Relaxed structures from a DFT study of P substituting for Al at the Σ5 (210)[001] symmetric tilt grain boundary in L12 Al3Sc

They can include metastable forms and reference structures, such as a clean host or a free molecule. Learned potentials proposed many of the starting structures, and made any amorphous part.

A bicrystal and its third vector (Al125PSc42), relaxed in r2SCAN:
168
Lattice="12.2598 0 0 0 9.1379 0.0041 0 0.0119 26.3153" pbc="T T T"
Al 2.043 1.535 0.211
Al 6.129 1.533 0.212
Al 10.216 1.533 0.212
Sc 0 8.474 0.868
Sc 4.085 8.474 0.868
Sc 8.173 8.472 0.867
Al 2.043 4.006 1.258
Al 6.13 4.004 1.258
Al 10.215 4.004 1.258
Al -0.001 2.269 1.922
Al 4.086 2.269 1.922
Al 8.173 2.267 1.923
Al 2.043 6.924 2.248
Al 6.128 6.925 2.253
Al 10.217 6.925 2.253
Al 2.043 0.464 2.857
Al 6.13 0.463 2.859
Al 10.215 0.463 2.859
Sc -0.001 5.027 2.96
Sc 4.086 5.027 2.96
Sc 8.173 5.026 2.961
Al 0.002 7.797 3.824
Al 4.083 7.797 3.824
Al 8.173 7.796 3.822
Al 2.043 3.198 3.872
Al 6.128 3.199 3.873
Al 10.217 3.199 3.873
Sc 0 1.388 4.742
Sc 4.085 1.388 4.742
Sc 8.173 1.385 4.746
Al 2.043 5.926 4.798
Al 6.13 5.928 4.803
Al 10.215 5.928 4.803
Al 2.043 8.692 5.644
Al 6.126 8.689 5.644
Al 10.219 8.689 5.644
Al 0 4.116 5.689
Al 4.085 4.116 5.689
Al 8.173 4.118 5.69
Al 2.043 2.28 6.595
Al 6.125 2.287 6.596
Al 10.22 2.287 6.596
Sc 0.004 6.862 6.592
Sc 4.081 6.862 6.591
Sc 8.172 6.865 6.584
Al 0.003 0.455 7.514
Al 4.082 0.455 7.514
Al 8.173 0.458 7.5
Al 2.043 5.026 7.522
Al 6.133 5.03 7.539
Al 10.212 5.03 7.539
Sc 0.008 3.202 8.442
Sc 4.077 3.202 8.442
Sc 8.172 3.19 8.439
Al 2.043 7.776 8.356
Al 6.118 7.802 8.384
Al 10.227 7.802 8.384
Al 2.043 1.366 9.32
Al 6.109 1.369 9.315
Al 10.236 1.369 9.315
Al 4.09 5.91 9.302
Al 8.173 5.923 9.339
Al 12.255 5.91 9.301
Sc 8.173 8.696 10.239
Al 2.043 4.142 10.276
Al 6.129 4.12 10.309
Al 10.216 4.12 10.309
Sc 0.093 8.62 10.313
Sc 3.992 8.62 10.313
P 2.042 6.733 10.919
Al 6.124 6.783 10.897
Al 10.221 6.783 10.897
Al 4.089 2.355 11.248
Al 12.256 2.355 11.248
Al 8.173 2.333 11.253
Al 6.111 0.619 11.91
Al 10.234 0.62 11.91
Al 2.043 0.753 11.964
Sc 0.058 5.341 12.243
Sc 4.027 5.341 12.243
Sc 8.173 5.261 12.281
Al 2.043 3.148 12.94
Al 6.116 3.086 12.949
Al 10.229 3.086 12.949
Al 2.043 7.659 13.247
Al 6.121 7.646 13.336
Al 10.224 7.646 13.336
Sc 4.087 0.658 14.044
Sc 8.173 0.681 14.028
Sc 12.259 0.658 14.044
Al 2.043 5.22 14.413
Al 6.113 5.196 14.386
Al 10.233 5.196 14.386
Al 0.01 6.915 15.048
Al 4.075 6.915 15.048
Al 8.173 6.908 15.055
Al 2.043 2.241 15.383
Al 6.129 2.236 15.394
Al 10.216 2.236 15.394
Al 2.043 8.704 15.979
Al 6.13 8.708 15.999
Al 10.215 8.708 15.999
Sc 0.002 4.144 16.082
Sc 4.083 4.144 16.082
Sc 8.173 4.147 16.075
Al 0.002 1.378 16.964
Al 4.083 1.378 16.964
Al 8.173 1.38 16.965
Al 2.043 5.971 17.016
Al 6.128 5.971 17.004
Al 10.217 5.971 17.004
Al 2.043 3.248 17.931
Al 6.13 3.249 17.932
Al 10.215 3.249 17.932
Sc 0 7.787 17.871
Sc 4.085 7.787 17.871
Sc 8.173 7.785 17.868
Al 2.043 0.487 18.767
Al 6.129 0.487 18.772
Al 10.216 0.486 18.772
Al 4.087 5.056 18.822
Al 8.173 5.055 18.821
Al 12.258 5.056 18.822
Sc 0 2.315 19.724
Sc 4.085 2.315 19.724
Sc 8.173 2.317 19.726
Al 2.043 6.884 19.725
Al 6.13 6.882 19.721
Al 10.215 6.882 19.721
Al 4.087 8.71 20.621
Al 8.173 8.71 20.619
Al 12.259 8.71 20.621
Al 2.043 4.144 20.675
Al 6.129 4.143 20.677
Al 10.216 4.143 20.677
Al 2.043 1.383 21.512
Al 6.129 1.383 21.511
Al 10.216 1.383 21.511
Sc 0 5.98 21.575
Sc 4.085 5.98 21.575
Sc 8.173 5.98 21.577
Al 2.043 7.794 22.439
Al 6.129 7.795 22.437
Al 10.216 7.795 22.437
Al -0.001 3.25 22.491
Al 4.086 3.25 22.491
Al 8.173 3.251 22.492
Sc 8.173 0.48 23.35
Sc -0.001 0.482 23.352
Sc 4.086 0.482 23.352
Al 2.043 5.055 23.457
Al 6.13 5.054 23.457
Al 10.215 5.054 23.457
Al 2.043 2.381 24.064
Al 6.13 2.38 24.065
Al 10.215 2.38 24.065
Al 0 6.863 24.391
Al 4.086 6.863 24.391
Al 8.173 6.862 24.391
Al 2.043 8.6 25.053
Al 6.129 8.6 25.054
Al 10.216 8.6 25.054
Sc -0.001 3.936 25.444
Sc 4.086 3.936 25.444
Sc 8.173 3.936 25.443
Al 2.043 6.128 26.103
Al 6.129 6.128 26.106
Al 10.216 6.128 26.106

A bicrystal and its third vector (Al41PSc14), relaxed in r2SCAN:
56
Lattice="4.0866 0 0 0 9.1379 0.0056 0.0003 0.0161 26.2421" pbc="T T T"
Al 2.043 1.523 0.228
Sc 0 8.458 0.88
Al 2.043 3.996 1.267
Al 0 2.259 1.935
Al 2.043 6.911 2.262
Al 2.043 0.454 2.874
Sc 0 5.017 2.97
Al 0 7.79 3.837
Al 2.043 3.185 3.88
Sc 0 1.376 4.767
Al 2.043 5.919 4.812
Al 0 4.108 5.694
Al 2.043 8.687 5.674
Al 2.043 2.27 6.616
Sc 0 6.866 6.604
Al 2.043 5.015 7.516
Al 0 0.436 7.564
Sc 0 3.199 8.448
Al 2.043 7.761 8.414
Al 0 5.884 9.244
Al 2.043 1.342 9.344
Al 2.043 4.15 10.26
Sc 0 8.565 10.398
P 2.043 6.708 10.837
Al 0 2.391 11.238
Al 2.043 0.774 11.937
Sc 4.086 5.389 12.168
Al 2.043 3.177 12.903
Al 2.044 7.667 13.156
Sc 0.001 0.621 14.015
Al 2.044 5.269 14.324
Al 0.001 6.928 14.963
Al 2.044 2.218 15.321
Al 2.044 8.691 15.913
Sc 0.001 4.143 15.981
Al 0.001 1.378 16.899
Al 2.044 5.972 16.93
Al 2.044 3.251 17.848
Sc 0.001 7.787 17.798
Al 2.044 0.487 18.697
Al 0.001 5.053 18.738
Al 2.044 6.883 19.649
Sc 0.001 2.318 19.654
Al 2.044 4.144 20.602
Al 0.001 8.71 20.551
Al 2.044 1.386 21.442
Sc 0.001 5.98 21.502
Al 0.001 3.25 22.423
Al 2.044 7.793 22.369
Sc 0.001 0.479 23.277
Al 2.044 5.053 23.39
Al 2.044 2.374 24.002
Al 0.001 6.863 24.322
Al 2.044 8.604 24.985
Sc 0.001 3.939 25.375
Al 2.044 6.128 26.037
